Relaxed structures from a DFT study of one Ti atom on free-standing graphene with a single C vacancy, at 6% biaxial tension

They can include metastable forms and reference structures, such as a clean host or a free molecule. Learned potentials proposed many of the starting structures, and made any amorphous part.

A slab (C71Ti, net moment 2 μB), relaxed in r2SCAN+rVV10:
72
Lattice="15.6122 0 0 -7.8061 13.5206 0 0 0 14" pbc="T T F"
C 7.805 0 6.491
C 2.631 1.52 6.524
C 5.221 1.505 6.499
C 7.805 1.503 6.493
C 10.389 1.505 6.499
C 12.98 1.519 6.524
C -1.321 2.34 6.521
C 1.319 2.341 6.521
C 3.913 2.26 6.507
C 6.509 2.257 6.495
C 9.101 2.257 6.495
C 11.697 2.26 6.507
C -1.326 3.818 6.496
C 1.324 3.818 6.495
C 3.913 3.771 6.498
C 6.508 3.758 6.496
C 9.102 3.758 6.496
C 11.697 3.77 6.499
C -2.621 4.541 6.494
C -0.001 4.55 6.493
C 2.618 4.541 6.493
C 5.208 4.51 6.495
C 7.805 4.507 6.495
C 10.401 4.51 6.495
C -2.61 6.026 6.49
C -0.001 6.032 6.49
C 2.608 6.026 6.49
C 5.204 6.009 6.493
C 7.805 6.004 6.496
C 10.406 6.009 6.493
C -3.904 6.761 6.491
C -1.304 6.773 6.489
C 1.301 6.773 6.489
C 3.902 6.76 6.491
C 6.504 6.754 6.495
C 9.106 6.754 6.495
C -3.893 8.249 6.49
C 3.891 8.248 6.49
C 6.497 8.245 6.498
C 9.113 8.245 6.499
C -1.299 8.264 6.488
C 1.297 8.264 6.488
C -5.185 8.982 6.494
C -2.594 9.006 6.489
C -0.001 9.014 6.488
C 2.591 9.006 6.489
C 5.182 8.982 6.493
C 7.805 9.001 6.507
C -5.164 10.464 6.496
C -2.584 10.505 6.49
C -0.001 10.513 6.488
C 2.581 10.505 6.49
C 5.161 10.464 6.495
C 7.805 10.482 6.524
C -6.441 11.208 6.522
C -3.868 11.246 6.494
C 3.865 11.246 6.493
C 6.438 11.207 6.521
C -1.291 11.263 6.489
C 1.288 11.263 6.489
C -3.838 12.759 6.496
C -1.284 12.767 6.49
C 1.282 12.767 6.49
C 3.836 12.759 6.496
C -5.122 13.494 6.522
C -2.566 13.519 6.494
C 2.563 13.519 6.494
C 5.119 13.494 6.521
C -0.001 1.717 6.575
C -6.322 12.663 6.576
C 6.319 12.662 6.575
Ti 15.609 0.002 7.512
